Relaxed structures: Sn3Ba on amorphous HfO2

The learned potential PET-MAD made the oxide and the electrode by melting and quenching. DFT then relaxed the atoms toward forces of 0.1 eV/Å.

A periodic stack of oxide and electrode (Ba9Hf42O84Sn25), relaxed in r2SCAN:
160
Lattice="10.5 0 0 0 10.5 0 0 0 26.9181" pbc="T T T"
O 6.103 4.998 0.039
O 9.442 0.322 0.061
O 6.652 0.916 0.103
Hf 2.601 2.032 0.089
Hf 8.082 5.581 0.118
O 3.879 3.697 0.235
O 1.258 6.048 0.317
Hf 6.118 2.94 0.743
O 8.155 3.522 0.693
O 1.155 8.579 0.914
Hf 5.5 6.976 1.003
O 3.981 8.692 1.049
Hf 5.131 10.433 0.969
O 6.589 8.906 1.165
O 3.651 6.231 1.333
O 9.208 8.331 1.28
O 1.876 0.683 1.433
Hf 10.126 3.509 1.538
O 9.61 5.452 1.481
Hf 10.435 10.102 1.673
O 4.569 1.793 1.751
O 1.758 3.266 1.89
O 7.23 6.305 1.972
Hf 0.279 7 2.092
O 10.121 1.674 2.335
O 5.466 4.27 2.314
Hf 3.469 4.482 2.288
O 6.931 2.28 2.738
O 8.545 10.207 2.792
Hf 7.679 8.295 2.886
O 5.268 10.26 3.002
O 2.055 7.652 3.116
O 5.432 7.654 3.243
Hf 1.843 1.562 3.33
Hf 3.779 8.787 3.252
Hf 7.078 4.573 3.536
O 0.803 5.462 3.621
O 9.396 7.452 3.644
O 0.713 10.191 3.643
O 8.969 3.65 3.703
Hf 8.559 1.454 3.775
Hf 5.244 1.72 3.851
O 3.433 2.869 3.857
O 3.651 5.435 4.06
O 3.218 0.165 4.255
O 0.702 2.329 4.703
O 7.178 6.167 4.655
O 5.883 3.622 4.851
Hf 2.149 6.633 4.883
O 7.443 8.688 4.879
O 6.842 1.01 4.969
Hf 0.175 4.19 5.129
O 3.619 8.131 5.223
O 9.229 0.635 5.502
Hf 5.739 7.374 5.635
O 0.593 7.755 5.606
Hf 0.319 9.79 5.589
Hf 3.986 4.052 5.707
Hf 8.902 7.208 5.728
O 1.96 4.831 5.88
O 4.269 1.821 6.038
O 9.325 5.286 6.069
Hf 3.721 10.466 6.207
O 4.912 5.721 6.37
O 5.478 9.482 6.443
Hf 7.511 10.179 6.351
O 9.278 9.043 6.777
O 1.801 10.238 6.814
O 7.237 7.222 6.977
Ba 7.279 4.785 7.886
Sn 0.378 3.233 8.324
Sn 3.333 4.201 8.79
Sn 0.148 6.07 9.062
Ba 0.233 9.559 9.201
Sn 7.376 0.344 9.323
Sn 2.863 6.896 9.906
Sn 5.549 2.531 9.986
Sn 9.357 2.223 10.578
Sn 1.837 2.798 11.1
Sn 8.722 6.897 11.264
Sn 7.444 4.197 11.557
Sn 4.019 0.869 11.712
Sn 1.074 5.674 11.89
Ba 7.753 10.351 12.757
Sn 5.126 3.213 13.393
Ba 3.974 6.97 13.785
Sn 10.498 7.782 13.925
Ba 9.553 4.021 14.35
Sn 7.548 7.222 14.545
Ba 2.673 0.619 14.894
Sn 2.776 4.051 15.442
Sn 9.676 0.867 15.674
Sn 6.489 1.981 15.725
Sn 5.815 9.52 15.785
Sn 7.153 5.548 16.95
Sn 7.925 8.594 17.44
Sn 4.225 5.627 17.55
Ba 0.445 6.197 17.474
Sn 0.812 2.485 17.584
Sn 4.062 2.657 17.687
Sn 0.13 9.94 17.926
Ba 3.612 9.662 18.673
Ba 7.915 2.161 18.765
O 9.984 6.119 19.842
O 6.998 4.228 20.101
Hf 7.924 6.052 20.096
O 7.56 8.02 20.077
O 2.646 0.91 20.36
Hf 0.956 2.006 20.727
O 5.123 9.89 20.884
O 1.276 3.945 21.063
O 9.517 1.82 21.229
O 6.196 6.342 21.398
O 4.213 3.009 21.594
Hf 0.383 5.822 21.619
Hf 6.486 8.549 21.593
Hf 5.776 4.377 21.698
Hf 4.08 0.906 21.779
O 8.852 5.597 22.024
O 2.423 6.025 22.093
O 8.132 9.954 22.058
O 2.536 9.519 22.388
O 1.918 1.93 22.645
O 7.231 3.404 22.65
O 0.35 7.665 22.633
Hf 8.161 1.428 22.729
O 6.143 1.074 22.824
Hf 2.606 3.936 22.78
O 4.745 7.911 23.148
Hf 2.723 7.697 23.239
O 7.549 7.87 23.268
Hf 9.379 8.862 23.316
O 4.433 4.769 23.378
O 0.481 4.743 23.466
O 10.393 0.175 23.737
Hf 8.49 4.649 23.716
O 3.932 0.828 23.826
Hf 2.036 0.145 23.985
O 9.209 2.782 24.083
O 6.734 5.435 24.45
Hf 6.098 7.431 24.584
O 7.974 0.641 24.738
Hf 5.728 0.897 24.851
O 2.615 3.788 24.93
O 2.119 6.504 24.89
O 2.429 8.933 25.021
O 9.226 8.622 25.232
Hf 9.903 1.434 25.37
Hf 4.694 4.585 25.374
Hf 0.931 4.97 25.442
O 6.079 9.396 25.389
O 5.775 2.859 25.49
O 9.369 5.364 25.482
O 1.411 1.177 25.611
O 4.559 6.764 25.9
O 4.046 0.799 26.351
O 7.2 7.301 26.381
Hf 7.937 9.418 26.48
O 0.274 3.173 26.569
Hf 2.536 7.579 26.681

A periodic stack of oxide and electrode (Ba9Hf42O84Sn25), relaxed in r2SCAN:
160
Lattice="10.5 0 0 0 10.5 0 0 0 26.8953" pbc="T T T"
O 5.44 4.101 0.095
Hf 1.069 4.519 0.095
O 0.942 9.532 0.096
Hf 1.315 0.969 0.469
O 6.993 6.046 0.461
Hf 4.829 6.103 0.61
O 3.329 7.838 0.609
O 9.519 7.83 0.603
O 9.594 0.94 0.651
O 7.573 9.698 0.655
Hf 8.073 4.382 1.058
Hf 3.973 3.177 1.235
Hf 1.243 7.813 1.202
O 5.567 1.624 1.314
Hf 7.617 7.819 1.286
O 10.01 4.248 1.749
O 2.719 0.006 1.767
O 2.044 3.792 1.79
Hf 4.33 9.351 1.958
O 5.678 7.698 2.084
O 4.439 5.02 2.235
O 0.9 1.379 2.426
O 7.714 2.841 2.381
Hf 9.385 1.517 2.642
O 0.906 6.436 2.637
O 0.307 8.967 2.66
O 7.557 5.527 2.882
O 4.253 2.673 3.215
O 8.261 8.063 3.2
O 7.831 0.446 3.302
Hf 6.15 1.749 3.323
O 3.08 8.526 3.352
Hf 0.859 4.397 3.484
O 5.079 10.448 3.462
Hf 1.597 10.232 3.594
O 9.686 3.023 4.017
Hf 10.135 7.554 4.076
Hf 4.321 4.483 4.243
Hf 6.626 7.155 4.242
O 10.168 0.474 4.433
O 2.504 5.308 4.413
Hf 8.181 4.402 4.491
O 6.302 3.486 4.645
O 9.978 5.56 4.564
O 4.814 6.424 4.631
O 1.216 8.432 5.024
O 2.8 0.49 5.077
O 1.4 3.035 5.095
Hf 2.908 7.299 5.119
O 6.436 8.883 5.249
Hf 8.174 10.043 5.15
O 6.447 1.038 5.397
O 7.45 5.979 5.536
Hf 4.717 10.174 5.515
O 9.173 8.383 5.669
Hf 10.024 2.077 5.931
O 4.196 3.514 6.053
O 3.864 8.579 6.215
O 8.566 3.461 6.346
Hf 2.643 2.136 6.404
O 8.852 0.603 6.628
Hf 5.889 2.557 6.696
O 4.462 1.121 6.935
O 0.945 1.483 7.193
Ba 0.493 9.422 7.543
Ba 8.663 5.841 7.792
Sn 1.995 6.073 7.987
Sn 3.001 3.406 9.143
Sn 5.8 4.317 9.272
Sn 6.87 1.28 9.6
Sn 3.408 7.932 9.897
Sn 8.884 9.422 10.36
Sn 0.463 6.807 10.545
Sn 3.151 5.296 11.213
Sn 1.329 9.651 11.269
Sn 4.572 1.372 11.554
Sn 7.098 3.29 11.672
Ba 6.409 7.169 12.053
Ba 0.854 2.442 12.157
Sn 9.674 8.89 13.187
Sn 4.37 3.766 13.477
Sn 4.632 9.92 13.832
Ba 1.886 6.579 14.258
Sn 8.657 5.986 14.593
Ba 7.165 2.208 14.924
Sn 2.566 2.394 15.499
Sn 5.662 6.049 15.53
Sn 2.17 9.898 15.527
Sn 10.223 3.56 15.679
Sn 6.771 8.981 15.706
Sn 9.66 10.309 15.853
Sn 4.713 0.389 16.707
Sn 9.796 7.329 16.873
Sn 1.388 5.16 17.426
Sn 7.786 5.203 17.521
Ba 4.592 3.632 18.111
Ba 3.83 7.793 18.075
Ba 10.016 2.521 19.129
O 3.881 5.468 20.02
O 1.724 7.555 20.037
O 1.389 0.63 20.06
O 4.333 2.175 20.417
Hf 1.972 5.576 20.373
O 9.362 8.934 20.581
Hf 0.961 9.271 20.771
O 1.527 3.411 20.945
O 4.959 8.029 20.948
O 8.052 1.659 21.055
Hf 2.612 1.665 21.299
O 6.392 4.123 21.301
Hf 5.378 6.05 21.253
Hf 6.051 2.054 21.619
O 9.81 5.1 21.653
O 6.319 10.463 21.657
Hf 8.467 10.277 21.796
O 7.285 6.398 21.982
Hf 9.289 7.204 21.958
O 2.572 9.877 22.018
Hf 4.654 9.531 22.2
O 0.545 8.026 22.435
O 2.178 5.459 22.465
O 10.381 10.494 22.455
O 4.314 1.206 22.742
Hf 7.972 4.447 22.69
Hf 0.804 3.986 22.889
O 8.01 8.611 22.904
O 4.759 6.196 23.061
O 1.912 2.25 23.226
O 6.882 2.742 23.38
O 9.501 3.256 23.665
O 9.052 6.245 23.746
O 5.278 8.849 23.948
Hf 1.062 9.522 23.892
Hf 6.701 7.243 24.033
O 6.915 5.158 24.326
O 4.132 3.776 24.401
Hf 3.127 5.715 24.393
O 2.494 7.687 24.509
Hf 3.413 1.8 24.584
O 1.346 4.682 24.73
O 2.844 10.307 24.815
O 10.233 8.467 24.913
O 0.158 0.537 25.134
Hf 6.012 3.539 25.103
O 8.099 0.494 25.297
O 5.338 1.565 25.263
Hf 9.362 2.188 25.392
O 4.952 6.851 25.531
Hf 9.522 6.658 25.641
O 7.761 7.806 25.639
Hf 3.907 8.666 25.554
O 9.333 4.756 26.29
Hf 9.371 9.701 26.318
O 0.516 2.69 26.406
O 7.607 2.772 26.412
O 2.998 2.027 26.648
O 3.122 5.134 26.636
O 0.848 6.504 26.621
Hf 6.495 0.717 26.66
O 5.013 9.781 26.882

A periodic stack of oxide and electrode (Ba9Hf42O84Sn25), relaxed in r2SCAN:
160
Lattice="10.5 0 0 0 10.5 0 0 0 26.9125" pbc="T T T"
Hf 3.213 9.254 -0.001
Hf 8.221 9.692 0.182
Hf 5.416 6.88 0.436
O 1.874 0.447 0.494
O 9.697 8.246 0.514
O 4.416 0.352 0.965
O 7.078 0.845 1.11
O 6.732 8.645 1.134
O 1.381 5.567 1.203
O 7.002 5.75 1.305
O 1.638 8.368 1.278
O 10.381 2.424 1.399
O 2.669 3.189 1.547
O 5.433 2.925 1.628
O 4.083 5.595 1.553
O 9.378 4.846 1.714
O 4.263 8.282 1.705
O 9.273 10.369 1.894
Hf 2.645 1.013 2.34
Hf 2.766 6.974 2.4
Hf 8.468 1.672 2.452
Hf 0.765 3.961 2.513
Hf 10.372 8.732 2.503
Hf 5.744 9.825 2.492
Hf 4.383 4.012 2.858
O 1.292 10.236 3.096
Hf 7.803 5.499 3.159
O 8.853 7.314 3.244
O 1 7.22 3.412
O 4.03 0.061 3.487
O 8.125 3.511 3.601
O 2.473 4.835 3.607
O 5.712 5.351 3.572
O 7.221 0.489 3.667
O 1.824 2.189 3.764
O 9.852 1.758 3.893
O 5.727 8.663 4.12
O 0.127 4.476 4.491
O 3.401 7.171 4.453
O 9.857 9.38 4.494
O 4.346 2.972 4.604
Hf 0.627 0.444 4.94
Hf 1.36 6.167 5.106
O 7.427 6.318 5.141
Hf 5.357 6.549 5.289
Hf 8.844 7.792 5.28
Hf 9.305 2.899 5.43
Hf 4.184 9.541 5.362
Hf 2.417 3.277 5.496
Hf 7.408 0.327 5.663
O 7.336 2.461 5.908
O 2.302 10.214 5.87
O 5.385 0.509 6.03
O 9.297 0.916 6.142
O 0.786 2.285 6.148
O 10.4 6.989 6.109
Hf 5.403 2.882 6.378
O 5.2 4.889 6.412
O 2.272 5.023 6.426
O 7.758 9.018 6.446
O 4.924 8.055 6.558
O 3.473 2.595 7.064
Ba 1.928 0.936 8.473
Ba 6.436 8.488 8.709
Ba 3.507 4.796 8.831
Sn 7.257 4.696 9.12
Sn 6.253 1.866 9.207
Sn 10.166 4.289 9.38
Sn 3.186 8.17 9.651
Sn 8.491 2.626 11.073
Sn 4.012 2.122 11.291
Sn 0.959 8.855 11.272
Sn 0.314 6.013 11.864
Sn 3.808 9.744 12.046
Sn 4.696 6.785 12.104
Sn 6.07 3.973 12.245
Sn 2.811 4.64 12.749
Ba 6.906 0.353 13.32
Ba 1.43 1.387 13.898
Sn 9.303 6.263 14.541
Sn 6.452 7.215 14.65
Ba 2.607 7.729 14.795
Sn 9.797 9.189 14.871
Sn 6.18 3.511 15.182
Sn 8.987 2.6 15.398
Sn 2.615 4.321 15.839
Sn 4.771 1.01 15.958
Sn 10.302 4.718 16.74
Sn 5.307 5.648 16.838
Sn 5.566 8.961 16.812
Sn 8.421 0.078 16.896
Sn 1.026 9.954 17.122
Sn 2.599 1.899 17.601
Ba 8.505 7.35 18.382
Ba 6.979 2.706 18.625
Ba 2.642 6.635 18.955
O 0.249 7.782 20.033
Hf 0.825 9.794 20.053
O 2.796 9.465 20.285
O 9.2 3.315 20.473
O 2.676 3.996 20.456
O 4.666 1.235 20.567
O 0.89 1.277 20.802
Hf 2.777 2.088 20.759
O 7.82 6.306 20.841
O 9.375 10.079 20.818
O 4.368 6.258 20.864
O 7.498 1.229 20.996
O 6.102 8.692 20.952
O 6.563 3.878 21.182
Hf 4.414 9.806 21.381
Hf 9.475 1.649 21.517
Hf 8.382 4.592 21.757
Hf 6.025 6.674 21.838
Hf 5.92 2.175 21.991
Hf 0.164 7.386 21.957
Hf 7.74 9.71 21.985
Hf 3.23 5.021 22.093
O 1.818 6.366 22.155
O 1.011 9.113 22.378
O 4.077 2.999 22.53
O 2.947 0.778 22.562
O 5.918 0.16 22.778
O 8.957 8.223 22.822
O 9.844 5.708 22.986
O 9.347 3.066 23.116
O 3.96 8.893 23.128
O 8.613 0.601 23.247
O 1.815 3.722 23.28
O 7.263 5.501 23.33
O 4.779 5.555 23.304
O 6.467 8.011 23.369
O 6.647 2.86 23.751
Hf 2.213 9.755 23.82
Hf 2.932 2.224 24.205
Hf 8.159 7.108 24.348
Hf 0.289 4.478 24.369
O 1.309 0.961 24.615
Hf 5.614 9.525 24.564
Hf 8.239 1.964 24.727
Hf 5.831 4.585 24.712
O 3.797 0.083 25.161
O 1.607 5.658 25.382
O 7.664 8.76 25.373
O 6.6 0.663 25.47
O 4.441 2.931 25.454
O 1.748 8.61 25.489
O 9.625 3.386 25.672
O 9.582 6.106 25.663
O 1.781 3.161 25.818
O 6.954 6.053 25.759
O 4.855 8.343 26.01
O 9.284 0.751 26.08
O 4.585 5.446 26.069
O 7.114 3.332 26.27
Hf 0.552 1.652 26.517
Hf 0.863 7.155 26.625
Hf 2.852 4.749 26.813
Hf 5.562 1.811 26.898
Hf 8.359 4.892 26.893
